Relaxed structures from a DFT study of an adlayer of SiF on Si-terminated TaSi2(10-12)

They can include metastable forms and reference structures, such as a clean host or a free molecule. Learned potentials proposed many of the starting structures, and made any amorphous part.

A slab (F19Si79Ta27), relaxed in rev-vdW-DF2 with the first 45 atoms held:
125
Lattice="14.3049 0 0 -4.6427 10.6756 0 0 0 25" pbc="T T F"
Si 10.787 1.638 6
Si 6.519 2.264 6.038
Si -0.298 5.197 6
Si 9.74 5.822 6.038
Si 2.923 8.755 6
Si -1.344 9.381 6.038
Si 13.721 0.529 6.488
Si 2.636 4.087 6.488
Si 5.857 7.646 6.488
Ta 8.317 0.564 6.88
Si 4.068 1.101 6.86
Ta 11.538 4.123 6.88
Si 7.289 4.66 6.86
Ta 0.454 7.681 6.88
Si 10.509 8.218 6.86
Ta 0.257 3.004 7.31
Ta 3.478 6.563 7.31
Ta 6.698 10.121 7.31
Ta 1.67 0.107 7.74
Ta 4.891 3.665 7.74
Ta 8.112 7.224 7.74
Si 9.069 3.049 7.759
Si -2.015 6.607 7.759
Si 1.205 10.166 7.759
Si 12.182 1.921 8.132
Si 1.098 5.48 8.132
Si 4.319 9.038 8.132
Si 6.761 2.045 8.581
Si 2.493 2.671 8.62
Si 9.981 5.604 8.581
Si 5.714 6.229 8.62
Si -1.103 9.162 8.581
Si 8.935 9.788 8.62
Si 9.695 0.936 9.069
Si -1.389 4.494 9.069
Si 1.831 8.053 9.069
Si 0.042 1.508 9.442
Si 3.263 5.067 9.442
Si 6.483 8.625 9.442
Ta 4.291 0.971 9.461
Ta 7.512 4.53 9.461
Ta 10.733 8.088 9.461
Ta 10.536 3.411 9.891
Ta -0.548 6.97 9.891
Ta 2.672 10.528 9.891
Ta 11.949 0.515 10.319
Si 8.254 7.011 10.298
Si -2.786 10.585 10.348
Si 5.046 3.443 10.352
Ta 0.848 4.075 10.364
Ta 4.09 7.628 10.37
Si 8.191 2.306 10.687
Si 11.392 5.859 10.736
Si 0.298 9.437 10.769
Si 5.96 5.965 11.139
Si 9.232 9.608 11.127
Si 2.721 2.407 11.171
Si 12.777 3.124 11.227
Si 1.663 6.656 11.18
Si 4.901 10.187 11.164
Si 5.761 1.269 11.508
Si 8.916 4.871 11.671
Si -2.151 8.461 11.676
Ta 3.453 4.95 12.017
Ta 6.717 8.54 11.993
Si 2.464 8.994 11.982
Ta 0.26 1.422 12.067
Si 10.363 1.93 12.086
Si -0.751 5.53 12.162
Ta 9.729 7.367 12.348
Ta 3.427 0.239 12.495
Ta 6.547 3.747 12.508
Si 12.18 0.241 12.92
Ta 7.986 0.9 12.884
Si 1.138 3.967 13.002
Si 4.229 7.314 13.021
Ta 0.081 8.03 12.985
Ta 11.12 4.511 13.092
Si 7.343 6.413 13.17
Si -3.635 9.859 13.3
Si 3.659 2.775 13.378
Si 12.599 2.432 13.739
Si 8.872 3.182 13.678
Si 1.972 6.316 13.781
Si -2.313 7.042 13.78
Si 5.392 10.168 13.784
Si 5.696 1.527 13.905
Si 8.486 8.929 13.935
Si 4.914 5.104 14.071
Si 1.961 9.672 14.139
Si 9.438 6.048 14.539
Si 0.548 1.47 14.715
Si 7.372 4.735 14.838
Si -0.625 9.767 14.862
Si 2.8 1.33 15.053
Si 4.909 8.203 15.052
Si -1.625 5.062 15.241
Si 0.332 3.719 15.257
Si 8.69 1.376 15.409
Si -2.723 8.939 15.351
F 5.546 1.823 15.504
Si 10.437 3.428 15.521
Si -0.217 7.03 15.498
F 8.097 8.892 15.507
F 4.378 4.965 15.594
F 13.971 0.581 15.842
F 6.015 7.397 15.904
F 9.67 6.639 16.021
Si 10.59 0.154 16.084
Si 12.13 1.871 16.081
Si 2.908 8.733 16.07
Si 1.961 6.623 16.179
F 0.27 10.066 16.214
F 6.932 4.688 16.371
F 1.274 4.099 16.523
F 3.22 1.606 16.579
F 7.792 1.894 16.642
F -3.569 8.966 16.703
F 9.652 4.1 16.766
F -2.204 5.104 16.774
F -1.065 7.635 16.791
F 5.877 9.83 17.347
F 12.934 2.318 17.407
F 2.896 9.66 17.384
F 2.559 5.994 17.531

A slab (F19Si79Ta27), relaxed in rev-vdW-DF2 with the first 45 atoms held:
125
Lattice="14.3049 0 0 -4.6427 10.6756 0 0 0 25" pbc="T T F"
Si 10.787 1.638 6
Si 6.519 2.264 6.038
Si -0.298 5.197 6
Si 9.74 5.822 6.038
Si 2.923 8.755 6
Si -1.344 9.381 6.038
Si 13.721 0.529 6.488
Si 2.636 4.087 6.488
Si 5.857 7.646 6.488
Ta 8.317 0.564 6.88
Si 4.068 1.101 6.86
Ta 11.538 4.123 6.88
Si 7.289 4.66 6.86
Ta 0.454 7.681 6.88
Si 10.509 8.218 6.86
Ta 0.257 3.004 7.31
Ta 3.478 6.563 7.31
Ta 6.698 10.121 7.31
Ta 1.67 0.107 7.74
Ta 4.891 3.665 7.74
Ta 8.112 7.224 7.74
Si 9.069 3.049 7.759
Si -2.015 6.607 7.759
Si 1.205 10.166 7.759
Si 12.182 1.921 8.132
Si 1.098 5.48 8.132
Si 4.319 9.038 8.132
Si 6.761 2.045 8.581
Si 2.493 2.671 8.62
Si 9.981 5.604 8.581
Si 5.714 6.229 8.62
Si -1.103 9.162 8.581
Si 8.935 9.788 8.62
Si 9.695 0.936 9.069
Si -1.389 4.494 9.069
Si 1.831 8.053 9.069
Si 0.042 1.508 9.442
Si 3.263 5.067 9.442
Si 6.483 8.625 9.442
Ta 4.291 0.971 9.461
Ta 7.512 4.53 9.461
Ta 10.733 8.088 9.461
Ta 10.536 3.411 9.891
Ta -0.548 6.97 9.891
Ta 2.672 10.528 9.891
Ta 11.932 0.509 10.321
Si 5.039 3.442 10.313
Ta 0.856 4.059 10.334
Si 8.248 7.017 10.311
Ta 4.068 7.633 10.258
Si -2.809 10.549 10.334
Si 11.357 5.88 10.697
Si 8.169 2.273 10.755
Si 0.324 9.395 10.753
Si 5.962 6.019 11.126
Si 9.214 9.577 11.101
Si 2.758 2.453 11.153
Si 12.747 3.029 11.16
Si 1.691 6.617 11.213
Si 4.893 10.185 11.224
Si 5.757 1.279 11.626
Si 8.969 4.867 11.601
Si -2.139 8.433 11.746
Si -0.783 5.501 11.868
Ta 0.255 1.362 11.989
Ta 3.567 4.965 12.123
Ta 6.707 8.482 12.132
Si 10.299 1.958 12.192
Si 2.5 9.038 12.187
Ta 6.55 3.782 12.368
Ta 9.752 7.356 12.385
Ta 3.297 0.246 12.476
Si 4.303 7.446 12.761
Si 12.177 0.352 12.901
Si 0.858 3.816 12.931
Ta 11.193 4.475 12.978
Ta 0.107 7.915 13.024
Ta 7.965 0.84 13.162
Si 4.232 2.616 13.273
Si 7.405 6.171 13.255
Si -3.526 9.751 13.444
Si 12.934 2.568 13.733
Si 0.908 10.423 13.728
Si 8.817 3.496 13.812
Si 2.304 6.759 13.873
Si -2.422 6.986 13.907
Si 8.581 9.075 13.893
Si 5.489 10.181 13.913
Si 1.793 1.757 14.003
Si 5.341 5.229 14.113
Si -0.825 5.096 14.171
Si 2.674 4.013 14.398
Si 6.204 2.257 14.483
Si 9.377 5.884 14.509
Si 5.917 7.648 14.646
Si 3.677 0.213 15.29
Si 3.057 9.932 15.375
F 1.082 1.555 15.466
Si 10.929 3.636 15.476
Si 3.696 7.656 15.535
F 8.425 9.295 15.5
Si 9.164 1.844 15.564
F 5.101 4.862 15.68
F -0.575 4.891 15.77
Si 0.16 7.687 15.769
Si -2.883 9.624 15.798
F 2.44 4.321 15.948
Si 11.016 0.322 16
F 9.404 6.607 15.953
F 6.744 7.52 16.039
Si 12.578 2.079 16.054
F 6.194 2.473 16.072
F 3.657 1.603 16.159
Si -2.119 7.448 16.206
Si 0.877 9.806 16.351
F 1.074 6.664 16.644
F 10.442 4.485 16.763
F 3.742 10.414 16.813
F 8.534 2.358 16.957
F -3.8 10.127 17.02
F 3.766 7.255 17.088
F -0.709 2.229 17.277
F 6.341 10.143 17.353
F -2.661 6.782 17.559
F 0.926 10.44 17.832

A slab (F20Si80Ta27), relaxed in rev-vdW-DF2 with the first 45 atoms held:
127
Lattice="14.3049 0 0 -4.6427 10.6756 0 0 0 25" pbc="T T F"
Si 10.787 1.638 6
Si 6.519 2.264 6.038
Si -0.298 5.197 6
Si 9.74 5.822 6.038
Si 2.923 8.755 6
Si -1.344 9.381 6.038
Si 13.721 0.529 6.488
Si 2.636 4.087 6.488
Si 5.857 7.646 6.488
Ta 8.317 0.564 6.88
Si 4.068 1.101 6.86
Ta 11.538 4.123 6.88
Si 7.289 4.66 6.86
Ta 0.454 7.681 6.88
Si 10.509 8.218 6.86
Ta 0.257 3.004 7.31
Ta 3.478 6.563 7.31
Ta 6.698 10.121 7.31
Ta 1.67 0.107 7.74
Ta 4.891 3.665 7.74
Ta 8.112 7.224 7.74
Si 9.069 3.049 7.759
Si -2.015 6.607 7.759
Si 1.205 10.166 7.759
Si 12.182 1.921 8.132
Si 1.098 5.48 8.132
Si 4.319 9.038 8.132
Si 6.761 2.045 8.581
Si 2.493 2.671 8.62
Si 9.981 5.604 8.581
Si 5.714 6.229 8.62
Si -1.103 9.162 8.581
Si 8.935 9.788 8.62
Si 9.695 0.936 9.069
Si -1.389 4.494 9.069
Si 1.831 8.053 9.069
Si 0.042 1.508 9.442
Si 3.263 5.067 9.442
Si 6.483 8.625 9.442
Ta 4.291 0.971 9.461
Ta 7.512 4.53 9.461
Ta 10.733 8.088 9.461
Ta 10.536 3.411 9.891
Ta -0.548 6.97 9.891
Ta 2.672 10.528 9.891
Ta 11.933 0.505 10.316
Ta 0.857 4.057 10.336
Si 8.259 7.014 10.306
Ta 4.07 7.622 10.255
Si -2.815 10.547 10.335
Si 5.06 3.458 10.352
Si 8.151 2.284 10.743
Si 11.361 5.88 10.696
Si 0.308 9.402 10.743
Si 2.761 2.45 11.149
Si 5.942 5.986 11.129
Si 9.221 9.576 11.092
Si 12.75 3.03 11.152
Si 1.682 6.616 11.214
Si 4.881 10.171 11.207
Si 5.756 1.3 11.628
Si 8.959 4.847 11.619
Si -2.13 8.436 11.709
Si -0.772 5.498 11.869
Ta 0.243 1.348 11.99
Si 10.337 1.874 12.08
Ta 3.54 4.962 12.114
Ta 6.684 8.497 12.131
Si 2.459 9.045 12.153
Ta 9.763 7.367 12.389
Ta 3.282 0.248 12.48
Ta 6.587 3.793 12.549
Si 4.244 7.501 12.751
Si 12.168 0.359 12.903
Si 0.831 3.792 12.921
Ta 11.18 4.463 12.96
Ta 0.102 7.928 13.021
Si 7.471 6.301 13.131
Ta 7.977 0.816 13.184
Si 4.185 2.625 13.301
Si -3.49 9.724 13.476
Si 12.92 2.558 13.733
Si 9.012 3.175 13.716
Si 0.864 10.39 13.753
Si 2.267 6.738 13.879
Si -2.37 7.026 13.893
Si 8.602 9.12 13.867
Si 5.506 10.161 13.937
Si 1.757 1.735 14.011
Si 5.131 5.363 14.13
Si -0.863 5.054 14.16
Si 2.607 4.002 14.409
Si 6.102 2.067 14.523
Si 9.527 6.09 14.567
Si 5.84 7.667 14.635
Si 7.602 4.674 14.893
Si 3.599 0.184 15.308
Si 10.862 3.647 15.439
Si 2.965 9.927 15.4
F 1.022 1.536 15.464
Si 3.632 7.676 15.543
F 8.397 9.322 15.475
Si 9.14 1.663 15.613
F 4.699 4.804 15.621
F -0.614 4.909 15.764
Si 0.148 7.687 15.776
F 2.213 4.285 15.932
Si -2.934 9.579 15.85
Si 11.036 0.266 16.037
Si 12.515 2.091 16.044
F 9.545 6.862 15.999
F 6.733 7.534 15.988
F 6.086 2.278 16.119
F 3.563 1.581 16.17
Si -2.12 7.418 16.226
F 7.179 4.781 16.425
Si 0.806 9.817 16.386
F 10.259 4.463 16.706
F 1.068 6.675 16.659
F 3.693 10.395 16.84
F 8.479 2.326 16.925
F -3.876 10.097 17.047
F 3.741 7.261 17.09
F -0.796 2.304 17.278
F 6.369 10.061 17.374
F -2.581 6.635 17.547
F 0.834 10.424 17.879

A slab (F20Si80Ta27), relaxed in rev-vdW-DF2 with the first 45 atoms held:
127
Lattice="14.3049 0 0 -4.6427 10.6756 0 0 0 25" pbc="T T F"
Si 10.787 1.638 6
Si 6.519 2.264 6.038
Si -0.298 5.197 6
Si 9.74 5.822 6.038
Si 2.923 8.755 6
Si -1.344 9.381 6.038
Si 13.721 0.529 6.488
Si 2.636 4.087 6.488
Si 5.857 7.646 6.488
Ta 8.317 0.564 6.88
Si 4.068 1.101 6.86
Ta 11.538 4.123 6.88
Si 7.289 4.66 6.86
Ta 0.454 7.681 6.88
Si 10.509 8.218 6.86
Ta 0.257 3.004 7.31
Ta 3.478 6.563 7.31
Ta 6.698 10.121 7.31
Ta 1.67 0.107 7.74
Ta 4.891 3.665 7.74
Ta 8.112 7.224 7.74
Si 9.069 3.049 7.759
Si -2.015 6.607 7.759
Si 1.205 10.166 7.759
Si 12.182 1.921 8.132
Si 1.098 5.48 8.132
Si 4.319 9.038 8.132
Si 6.761 2.045 8.581
Si 2.493 2.671 8.62
Si 9.981 5.604 8.581
Si 5.714 6.229 8.62
Si -1.103 9.162 8.581
Si 8.935 9.788 8.62
Si 9.695 0.936 9.069
Si -1.389 4.494 9.069
Si 1.831 8.053 9.069
Si 0.042 1.508 9.442
Si 3.263 5.067 9.442
Si 6.483 8.625 9.442
Ta 4.291 0.971 9.461
Ta 7.512 4.53 9.461
Ta 10.733 8.088 9.461
Ta 10.536 3.411 9.891
Ta -0.548 6.97 9.891
Ta 2.672 10.528 9.891
Ta 11.933 0.505 10.316
Ta 0.856 4.06 10.338
Si 8.258 7.014 10.306
Ta 4.07 7.622 10.254
Si -2.814 10.546 10.334
Si 5.06 3.458 10.353
Si 8.152 2.284 10.743
Si 11.366 5.878 10.697
Si 0.31 9.403 10.74
Si 2.761 2.451 11.149
Si 5.941 5.986 11.129
Si 9.22 9.575 11.091
Si 12.751 3.033 11.154
Si 1.682 6.618 11.214
Si 4.88 10.171 11.206
Si 5.756 1.302 11.627
Si 8.957 4.846 11.618
Si -2.132 8.439 11.707
Si -0.765 5.51 11.884
Ta 0.243 1.347 11.991
Si 10.336 1.874 12.079
Ta 3.538 4.963 12.114
Ta 6.682 8.495 12.13
Si 2.459 9.046 12.152
Ta 9.763 7.366 12.389
Ta 3.282 0.248 12.48
Ta 6.586 3.794 12.549
Si 4.241 7.501 12.751
Si 12.165 0.351 12.899
Si 0.832 3.791 12.922
Ta 11.175 4.457 12.961
Ta 0.103 7.942 13.015
Si 7.47 6.3 13.13
Ta 7.975 0.817 13.183
Si 4.184 2.626 13.3
Si -3.492 9.724 13.471
Si 12.914 2.539 13.732
Si 9.009 3.174 13.716
Si 0.867 10.392 13.751
Si 2.261 6.741 13.878
Si -2.363 7.019 13.885
Si 8.602 9.117 13.867
Si 5.501 10.161 13.936
Si 1.755 1.733 14.013
Si 5.127 5.365 14.131
Si -0.887 5.002 14.166
Si 2.607 4 14.412
Si 6.101 2.069 14.524
Si 9.525 6.091 14.566
Si 5.84 7.668 14.633
Si 7.601 4.675 14.894
Si 3.605 0.187 15.308
Si 10.855 3.643 15.441
Si 2.967 9.929 15.403
F 1.02 1.533 15.466
Si 3.632 7.677 15.54
F 8.398 9.324 15.473
Si 9.137 1.66 15.612
F 4.698 4.806 15.622
F -0.605 4.91 15.766
Si 0.159 7.688 15.771
Si -2.924 9.574 15.838
F 2.214 4.283 15.935
Si 11.035 0.266 16.038
Si 12.511 2.09 16.048
F 9.551 6.864 15.998
F 6.736 7.535 15.986
F 6.085 2.278 16.12
F 3.562 1.584 16.17
Si -2.107 7.411 16.214
F 7.177 4.78 16.426
Si 0.808 9.818 16.387
F 10.255 4.464 16.706
F 1.078 6.675 16.654
F 3.697 10.388 16.845
F 8.476 2.321 16.925
F -3.863 10.08 17.043
F 3.746 7.26 17.087
F -0.798 2.309 17.279
F 6.374 10.058 17.373
F -2.572 6.634 17.538
F 0.831 10.413 17.885

A slab (F20Si80Ta27), relaxed in rev-vdW-DF2 with the first 45 atoms held:
127
Lattice="14.3049 0 0 -4.6427 10.6756 0 0 0 25" pbc="T T F"
Si 10.787 1.638 6
Si 6.519 2.264 6.038
Si -0.298 5.197 6
Si 9.74 5.822 6.038
Si 2.923 8.755 6
Si -1.344 9.381 6.038
Si 13.721 0.529 6.488
Si 2.636 4.087 6.488
Si 5.857 7.646 6.488
Ta 8.317 0.564 6.88
Si 4.068 1.101 6.86
Ta 11.538 4.123 6.88
Si 7.289 4.66 6.86
Ta 0.454 7.681 6.88
Si 10.509 8.218 6.86
Ta 0.257 3.004 7.31
Ta 3.478 6.563 7.31
Ta 6.698 10.121 7.31
Ta 1.67 0.107 7.74
Ta 4.891 3.665 7.74
Ta 8.112 7.224 7.74
Si 9.069 3.049 7.759
Si -2.015 6.607 7.759
Si 1.205 10.166 7.759
Si 12.182 1.921 8.132
Si 1.098 5.48 8.132
Si 4.319 9.038 8.132
Si 6.761 2.045 8.581
Si 2.493 2.671 8.62
Si 9.981 5.604 8.581
Si 5.714 6.229 8.62
Si -1.103 9.162 8.581
Si 8.935 9.788 8.62
Si 9.695 0.936 9.069
Si -1.389 4.494 9.069
Si 1.831 8.053 9.069
Si 0.042 1.508 9.442
Si 3.263 5.067 9.442
Si 6.483 8.625 9.442
Ta 4.291 0.971 9.461
Ta 7.512 4.53 9.461
Ta 10.733 8.088 9.461
Ta 10.536 3.411 9.891
Ta -0.548 6.97 9.891
Ta 2.672 10.528 9.891
Ta 4.073 7.617 10.246
Ta 11.92 0.509 10.315
Ta 0.854 4.039 10.339
Si 8.27 7.027 10.315
Si 5.062 3.449 10.353
Si -2.811 10.54 10.368
Si 11.346 5.894 10.707
Si 0.307 9.387 10.714
Si 8.148 2.293 10.752
Si 5.954 6.01 11.146
Si 9.215 9.581 11.098
Si 2.76 2.42 11.158
Si 12.745 3.034 11.159
Si 1.703 6.574 11.18
Si 4.878 10.179 11.221
Si 5.764 1.307 11.649
Si 8.96 4.879 11.64
Si -2.134 8.431 11.66
Si -0.819 5.449 11.82
Ta 0.225 1.346 11.983
Si 10.315 1.912 12.09
Ta 3.572 4.934 12.1
Ta 6.68 8.524 12.131
Si 2.429 9.07 12.121
Ta 9.791 7.392 12.408
Ta 3.29 0.224 12.538
Ta 6.579 3.818 12.551
Si 4.182 7.506 12.748
Si 12.155 0.423 12.902
Si 0.8 3.757 12.932
Ta 0.084 7.847 12.919
Ta 11.191 4.516 12.994
Ta 7.985 0.835 13.215
Si 7.493 6.373 13.166
Si 4.196 2.615 13.319
Si 12.931 2.651 13.739
Si 8.998 3.227 13.734
Si 2.177 6.565 13.79
Si 8.792 9.331 13.797
Si -3.165 9.449 13.774
Si 0.895 10.289 13.78
Si 1.764 1.68 14.019
Si 5.54 10.184 13.975
Si -0.688 5.324 14.134
Si 5.119 5.412 14.144
Si -2.31 7.11 14.137
Si 2.58 3.98 14.41
Si 6.094 2.087 14.575
Si 9.526 6.101 14.576
Si 5.724 7.744 14.646
Si 7.565 4.727 14.899
Si 0.943 8.397 15.304
F 0.965 1.448 15.434
F 8.438 9.427 15.407
Si 10.883 3.719 15.475
Si 3.391 7.651 15.503
Si 2.928 10.127 15.526
Si 3.703 0.316 15.585
Si 9.226 1.719 15.609
F 4.662 4.852 15.624
F -0.452 5.067 15.726
F 2.197 4.304 15.933
Si 11.144 0.321 16.04
F 9.492 6.931 15.977
F 6.59 7.685 16.017
Si 12.576 2.197 16.053
F 6.097 2.539 16.127
Si -2.825 9.633 16.182
F 3.436 1.791 16.264
F 7.184 4.901 16.437
Si -2.253 7.399 16.588
F 10.181 4.471 16.736
F 3.996 10.045 16.811
Si 0.94 10.228 16.756
F 8.476 2.188 16.961
F 3.481 7.171 17.038
F -0.705 7.351 17.075
F -3.888 10.232 17.229
F -0.724 2.419 17.277
F 6.565 10.197 17.423
F 11.351 6.578 17.757
F 0.791 9.965 18.335

A slab (F20Si80Ta27), relaxed in rev-vdW-DF2 with the first 45 atoms held:
127
Lattice="14.3049 0 0 -4.6427 10.6756 0 0 0 25" pbc="T T F"
Si 10.787 1.638 6
Si 6.519 2.264 6.038
Si -0.298 5.197 6
Si 9.74 5.822 6.038
Si 2.923 8.755 6
Si -1.344 9.381 6.038
Si 13.721 0.529 6.488
Si 2.636 4.087 6.488
Si 5.857 7.646 6.488
Ta 8.317 0.564 6.88
Si 4.068 1.101 6.86
Ta 11.538 4.123 6.88
Si 7.289 4.66 6.86
Ta 0.454 7.681 6.88
Si 10.509 8.218 6.86
Ta 0.257 3.004 7.31
Ta 3.478 6.563 7.31
Ta 6.698 10.121 7.31
Ta 1.67 0.107 7.74
Ta 4.891 3.665 7.74
Ta 8.112 7.224 7.74
Si 9.069 3.049 7.759
Si -2.015 6.607 7.759
Si 1.205 10.166 7.759
Si 12.182 1.921 8.132
Si 1.098 5.48 8.132
Si 4.319 9.038 8.132
Si 6.761 2.045 8.581
Si 2.493 2.671 8.62
Si 9.981 5.604 8.581
Si 5.714 6.229 8.62
Si -1.103 9.162 8.581
Si 8.935 9.788 8.62
Si 9.695 0.936 9.069
Si -1.389 4.494 9.069
Si 1.831 8.053 9.069
Si 0.042 1.508 9.442
Si 3.263 5.067 9.442
Si 6.483 8.625 9.442
Ta 4.291 0.971 9.461
Ta 7.512 4.53 9.461
Ta 10.733 8.088 9.461
Ta 10.536 3.411 9.891
Ta -0.548 6.97 9.891
Ta 2.672 10.528 9.891
Ta 11.931 0.503 10.32
Ta 0.856 4.062 10.34
Si 8.264 7.01 10.313
Ta 4.07 7.618 10.255
Si -2.812 10.549 10.335
Si 5.061 3.462 10.355
Si 8.151 2.28 10.744
Si 11.373 5.879 10.705
Si 0.306 9.417 10.714
Si 2.759 2.445 11.146
Si 5.937 5.978 11.126
Si 9.219 9.574 11.095
Si 12.75 3.027 11.152
Si 1.687 6.621 11.194
Si 4.882 10.168 11.199
Si 5.762 1.306 11.624
Si 8.957 4.833 11.612
Si -2.143 8.456 11.704
Si -0.75 5.514 11.909
Ta 0.243 1.351 11.994
Si 10.339 1.859 12.087
Ta 3.528 4.96 12.122
Ta 6.677 8.487 12.146
Si 2.467 9.06 12.113
Ta 9.765 7.368 12.414
Ta 3.276 0.251 12.496
Ta 6.591 3.794 12.567
Si 4.239 7.512 12.75
Si 12.161 0.32 12.909
Si 0.851 3.802 12.917
Ta 11.177 4.442 12.978
Ta 0.11 7.95 12.968
Si 7.454 6.28 13.11
Ta 7.975 0.808 13.2
Si 4.181 2.624 13.305
Si -3.531 9.774 13.485
Si 12.906 2.476 13.747
Si 9.001 3.156 13.737
Si 0.868 10.395 13.721
Si 2.272 6.721 13.839
Si -2.288 6.985 13.87
Si 8.578 9.082 13.891
Si 1.76 1.766 14.006
Si 5.494 10.148 13.95
Si 5.123 5.353 14.138
Si -0.911 4.875 14.19
Si 2.617 4.013 14.424
Si 6.097 2.05 14.534
Si 9.529 5.973 14.472
Si 5.831 7.629 14.649
Si 7.614 4.667 14.932
Si 3.549 0.161 15.338
Si 10.874 3.583 15.449
Si 2.922 9.968 15.441
F 1.035 1.595 15.477
Si 0.543 7.75 15.475
Si 3.608 7.713 15.524
F 8.41 9.225 15.514
Si 9.145 1.656 15.639
F 4.676 4.78 15.625
F -0.694 4.879 15.789
F 2.184 4.337 15.931
Si -3.106 9.788 15.919
F 6.724 7.485 16.007
Si 11.004 0.22 16.072
Si 12.504 2.024 16.068
F 6.077 2.258 16.134
Si -2.848 7.501 16.088
F 3.56 1.569 16.191
F 9.828 6.864 16.16
Si 0.737 9.822 16.436
F 7.159 4.789 16.456
F 0.723 6.66 16.641
F 10.361 4.455 16.727
F 3.634 10.365 16.907
F 8.482 2.321 16.952
F 3.613 7.237 17.063
F -4.036 10.321 17.121
F -0.806 2.27 17.297
F -2.183 6.815 17.365
F 6.34 9.98 17.388
F 0.731 10.214 17.995

A slab (F22Si82Ta27), relaxed in rev-vdW-DF2 with the first 45 atoms held:
131
Lattice="14.3049 0 0 -4.6427 10.6756 0 0 0 25" pbc="T T F"
Si 10.787 1.638 6
Si 6.519 2.264 6.038
Si -0.298 5.197 6
Si 9.74 5.822 6.038
Si 2.923 8.755 6
Si -1.344 9.381 6.038
Si 13.721 0.529 6.488
Si 2.636 4.087 6.488
Si 5.857 7.646 6.488
Ta 8.317 0.564 6.88
Si 4.068 1.101 6.86
Ta 11.538 4.123 6.88
Si 7.289 4.66 6.86
Ta 0.454 7.681 6.88
Si 10.509 8.218 6.86
Ta 0.257 3.004 7.31
Ta 3.478 6.563 7.31
Ta 6.698 10.121 7.31
Ta 1.67 0.107 7.74
Ta 4.891 3.665 7.74
Ta 8.112 7.224 7.74
Si 9.069 3.049 7.759
Si -2.015 6.607 7.759
Si 1.205 10.166 7.759
Si 12.182 1.921 8.132
Si 1.098 5.48 8.132
Si 4.319 9.038 8.132
Si 6.761 2.045 8.581
Si 2.493 2.671 8.62
Si 9.981 5.604 8.581
Si 5.714 6.229 8.62
Si -1.103 9.162 8.581
Si 8.935 9.788 8.62
Si 9.695 0.936 9.069
Si -1.389 4.494 9.069
Si 1.831 8.053 9.069
Si 0.042 1.508 9.442
Si 3.263 5.067 9.442
Si 6.483 8.625 9.442
Ta 4.291 0.971 9.461
Ta 7.512 4.53 9.461
Ta 10.733 8.088 9.461
Ta 10.536 3.411 9.891
Ta -0.548 6.97 9.891
Ta 2.672 10.528 9.891
Ta 0.85 4.056 10.244
Ta 11.93 0.497 10.283
Si 5.062 3.466 10.324
Si 8.276 6.975 10.328
Ta 4.069 7.629 10.347
Si -2.801 10.571 10.328
Si 11.364 5.84 10.725
Si 0.291 9.407 10.744
Si 8.159 2.329 10.763
Si 5.965 6.012 11.11
Si 9.172 9.595 11.111
Si 2.751 2.489 11.157
Si 12.765 3.01 11.18
Si 1.688 6.606 11.194
Si 4.894 10.183 11.168
Si 5.726 1.317 11.612
Si 8.948 4.782 11.7
Si -2.135 8.409 11.661
Ta 0.325 1.387 12.049
Ta 6.703 8.494 11.983
Si 10.264 1.976 12.136
Si -0.772 5.468 12.079
Si 2.468 9.019 12.088
Ta 3.516 4.984 12.202
Ta 6.541 3.844 12.434
Ta 9.76 7.413 12.429
Ta 3.292 0.277 12.501
Si 0.983 3.966 12.736
Si 11.9 0.325 12.845
Ta 7.939 0.789 12.926
Ta 11.227 4.386 12.989
Si 4.336 7.622 12.999
Si 7.429 6.251 13.149
Ta 0.06 7.976 13.143
Si 4.301 2.786 13.212
Si -3.704 9.835 13.224
Si 1.068 10.374 13.711
Si -1.017 2.868 13.826
Si -2.175 6.705 13.798
Si 2.282 6.699 13.847
Si 5.312 9.854 13.861
Si 8.163 8.854 14.012
Si 1.821 1.805 14.16
Si 5.395 5.745 14.214
Si 9.522 5.722 14.305
Si 6.434 2.25 14.434
Si 13.471 0.51 14.547
Si 9.529 2.453 14.455
Si -1.68 9.319 14.501
Si 2.504 4.055 14.613
Si 7.97 4.162 14.846
Si 4.251 1.13 14.858
Si 10.605 8.039 14.976
Si 3.211 10.378 15.263
Si 0.203 4.182 15.512
Si 12.01 4.278 15.526
Si -0.165 6.593 15.481
F 7.836 8.159 15.483
F 5.18 4.877 15.588
Si 1.208 8.847 15.559
F 1.407 1.246 15.652
F 9.699 6.533 15.819
F 6.373 2.575 16.027
F 3.076 4.007 16.139
Si 5.606 7.429 16.11
F -1.615 9.753 16.06
F 7.671 4.697 16.34
Si 2.09 6.678 16.254
F 10.234 8.816 16.33
F 3.971 1.413 16.397
Si 5.831 9.869 16.352
F 7.524 0.556 16.619
Si 10.222 1.577 16.557
F -1.108 7.066 16.722
Si 3.647 8.55 16.728
F 11.347 5.115 16.759
F 0.668 9.471 16.948
F 0.433 3.84 17.09
Si 12.286 2.509 17.208
F 13.498 1.479 17.325
F 7.178 9.841 17.28
F 6.266 6.774 17.412
F 9.22 2.231 17.64
F 2.346 6.026 17.7
F 3.278 8.905 18.248
F 12.165 3.199 18.636
